Relaxed surfaces of CZr2In2 (P-3m1)

Miller indices refer to the conventional cell with roughly a = 3.4 Å, c = 9.8 Å. A slab's termination, or an adsorbate's site, needn't be the most stable one. Unless it was free, the lattice is the bulk crystal's, which may come from another functional.

A (0001) slab (1 C, 2 In and 2 Zr atoms), relaxed in RPBE:
5
Lattice="3.4297 0 0 -1.7148 2.9702 0 0 0 22.4145" pbc="T T F"
In 0 1.98 7.431
Zr 1.715 0.99 9.969
C 0 0 11.207
Zr 0 1.98 12.446
In 1.715 0.99 14.983

A (0001) slab with H added as an adsorbate (4 C, 1 H, 8 In and 8 Zr atoms), relaxed in RPBE with the first 12 atoms held:
21
Lattice="6.8594 0 0 -3.4297 5.9404 0 0 0 22.4145" pbc="T T F"
In 0 1.98 6.181
In 3.43 1.98 6.181
In -1.715 4.95 6.181
In 1.715 4.95 6.181
Zr 1.715 0.99 8.719
Zr 5.145 0.99 8.719
Zr 0 3.96 8.719
Zr 3.43 3.96 8.719
C 0 0 9.957
C 3.43 0 9.957
C -1.715 2.97 9.957
C 1.715 2.97 9.957
Zr 0.004 1.978 11.185
Zr 3.424 1.977 11.187
Zr -1.715 4.955 11.185
Zr 1.715 4.951 11.212
In 5.145 1.087 13.707
In -0.084 3.912 13.706
In 3.514 3.912 13.707
In 1.709 0.987 13.75
H 1.711 0.988 15.5

A (0001) slab with H added as an adsorbate (4 C, 1 H, 8 In and 8 Zr atoms), relaxed in RPBE with the first 12 atoms held:
21
Lattice="6.8594 0 0 -3.4297 5.9404 0 0 0 22.4145" pbc="T T F"
In 0 1.98 6.181
In 3.43 1.98 6.181
In -1.715 4.95 6.181
In 1.715 4.95 6.181
Zr 1.715 0.99 8.719
Zr 5.145 0.99 8.719
Zr 0 3.96 8.719
Zr 3.43 3.96 8.719
C 0 0 9.957
C 3.43 0 9.957
C -1.715 2.97 9.957
C 1.715 2.97 9.957
Zr 0.021 1.992 11.206
Zr 3.436 1.969 11.196
Zr -1.736 4.938 11.169
Zr 1.709 4.961 11.196
In 1.83 0.969 13.744
In 5.323 1.093 13.718
In 3.327 3.901 13.738
In 0.039 4.071 13.744
H -0.716 5.527 14.958

A (0001) slab with H added as an adsorbate (4 C, 1 H, 8 In and 8 Zr atoms), relaxed in RPBE with the first 12 atoms held:
21
Lattice="6.8594 0 0 -3.4297 5.9404 0 0 0 22.4145" pbc="T T F"
In 0 1.98 6.181
In 3.43 1.98 6.181
In -1.715 4.95 6.181
In 1.715 4.95 6.181
Zr 1.715 0.99 8.719
Zr 5.145 0.99 8.719
Zr 0 3.96 8.719
Zr 3.43 3.96 8.719
C 0 0 9.957
C 3.43 0 9.957
C -1.715 2.97 9.957
C 1.715 2.97 9.957
Zr 0 1.959 11.223
Zr 3.43 1.98 11.19
Zr -1.733 4.961 11.223
Zr 1.733 4.961 11.223
H 0 0 12.258
In 1.77 1.022 13.848
In 5.089 1.022 13.848
In 3.43 3.896 13.848
In 0 3.96 13.774
